Relaxed structures: I41/amd Sn(100) on Fm-3m Th(111)

6 cells of Sn(100) on 10 of Th(111), with [001] along [1-21]; the film is strained by +1.4% and −3.5% in the plane and +0.5% along its normal. The learned potential PET-MAD placed the film on the substrate, for up to three pairs of terminations. DFT then relaxed up to 6 Å on each side of the interface, with the rest of the substrate held and the rest of the film rigid, and the same atoms of each slab alone.

The interface (Sn48Th40), relaxed in r2SCAN+rVV10:
88
Lattice="0 6.1505 0 -17.755 0 0 0 0 33.6" pbc="T T F"
Th -14.204 0.036 6.828
Th -10.653 0.036 6.828
Th -7.102 0.036 6.828
Th -3.551 0.036 6.828
Th 0 0.036 6.828
Th -15.979 3.111 6.828
Th -12.428 3.111 6.828
Th -8.877 3.111 6.828
Th -5.326 3.111 6.828
Th -1.775 3.111 6.828
Th -15.98 1.033 9.58
Th -12.429 1.033 9.58
Th -8.878 1.033 9.58
Th -5.327 1.033 9.58
Th -1.776 1.033 9.58
Th -14.204 4.108 9.58
Th -10.653 4.108 9.58
Th -7.102 4.108 9.58
Th -3.551 4.108 9.58
Th 0 4.108 9.58
Th -17.75 2.049 12.433
Th -14.202 2.036 12.444
Th -10.652 2.024 12.432
Th -7.091 2.02 12.431
Th -3.544 2.038 12.45
Th -15.969 5.098 12.435
Th -12.422 5.117 12.447
Th -8.873 5.115 12.437
Th -5.325 5.112 12.44
Th -1.773 5.101 12.434
Th -17.75 0.073 15.258
Th -3.63 0.067 15.346
Th -12.517 3.124 15.339
Th -8.876 3.168 15.257
Th -14.149 0.064 15.401
Th -5.266 3.119 15.394
Th -10.639 0.031 15.502
Th -7.178 0.029 15.481
Th -16.057 3.118 15.486
Th -1.76 3.111 15.505
Sn -0.125 1.54 18.146
Sn -9.006 1.679 18.133
Sn -0.126 4.613 18.127
Sn -9 4.761 18.14
Sn -11.97 1.506 18.158
Sn -6.036 1.504 18.18
Sn -14.909 1.683 18.191
Sn -3.095 1.683 18.163
Sn -11.958 4.595 18.166
Sn -6.051 4.584 18.188
Sn -3.079 4.743 18.172
Sn -14.932 4.752 18.191
Sn -11.96 1.443 21.138
Sn -0.126 1.465 21.124
Sn -9.003 1.732 21.124
Sn -3.086 1.734 21.135
Sn -11.962 4.52 21.136
Sn -0.128 4.534 21.121
Sn -9.003 4.812 21.122
Sn -3.084 4.808 21.146
Sn -6.046 1.439 21.152
Sn -14.919 1.732 21.157
Sn -6.044 4.516 21.154
Sn -14.923 4.806 21.157
Sn -11.961 0.244 24.094
Sn -6.043 0.244 24.094
Sn -0.125 0.244 24.094
Sn -14.921 2.903 24.1
Sn -9.003 2.903 24.1
Sn -3.084 2.903 24.1
Sn -11.961 3.32 24.094
Sn -6.043 3.32 24.094
Sn -0.125 3.32 24.094
Sn -14.921 5.978 24.1
Sn -9.003 5.978 24.1
Sn -3.084 5.978 24.1
Sn -11.97 1.494 26.884
Sn -6.052 1.494 26.884
Sn -0.134 1.494 26.884
Sn -14.928 1.668 26.894
Sn -9.009 1.668 26.894
Sn -3.091 1.668 26.894
Sn -11.97 4.569 26.884
Sn -6.052 4.569 26.884
Sn -0.134 4.569 26.884
Sn -14.928 4.743 26.894
Sn -9.009 4.743 26.894
Sn -3.091 4.743 26.894

The strained slab of I41/amd Sn(100) alone (Sn48), relaxed in r2SCAN+rVV10:
48
Lattice="0 6.1505 0 -17.755 0 0 0 0 21.6" pbc="T T F"
Sn -15.035 0.005 6.538
Sn -9.114 0.003 6.536
Sn -3.199 0.003 6.537
Sn -12.075 0.065 6.528
Sn -6.159 0.071 6.524
Sn -0.238 0.068 6.526
Sn -15.034 3.081 6.538
Sn -12.075 3.141 6.526
Sn -9.114 3.077 6.537
Sn -6.157 3.146 6.525
Sn -3.199 3.077 6.536
Sn -0.242 3.143 6.527
Sn -12.069 1.481 9.292
Sn -6.151 1.479 9.291
Sn -0.23 1.483 9.292
Sn -15.026 1.676 9.302
Sn -9.109 1.679 9.302
Sn -3.192 1.68 9.302
Sn -12.067 4.556 9.294
Sn -6.149 4.553 9.292
Sn -0.232 4.559 9.292
Sn -15.027 4.752 9.301
Sn -9.107 4.754 9.3
Sn -3.192 4.754 9.302
Sn -12.07 0.239 12.276
Sn -6.152 0.239 12.276
Sn -0.234 0.239 12.276
Sn -15.03 2.898 12.281
Sn -9.112 2.898 12.281
Sn -3.193 2.898 12.281
Sn -12.07 3.314 12.276
Sn -6.152 3.314 12.276
Sn -0.234 3.314 12.276
Sn -15.03 5.973 12.281
Sn -9.112 5.973 12.281
Sn -3.193 5.973 12.281
Sn -12.079 1.489 15.066
Sn -6.161 1.489 15.066
Sn -0.242 1.489 15.066
Sn -15.037 1.662 15.076
Sn -9.118 1.662 15.076
Sn -3.2 1.662 15.076
Sn -12.079 4.564 15.066
Sn -6.161 4.564 15.066
Sn -0.242 4.564 15.066
Sn -15.037 4.737 15.076
Sn -9.118 4.737 15.076
Sn -3.2 4.737 15.076
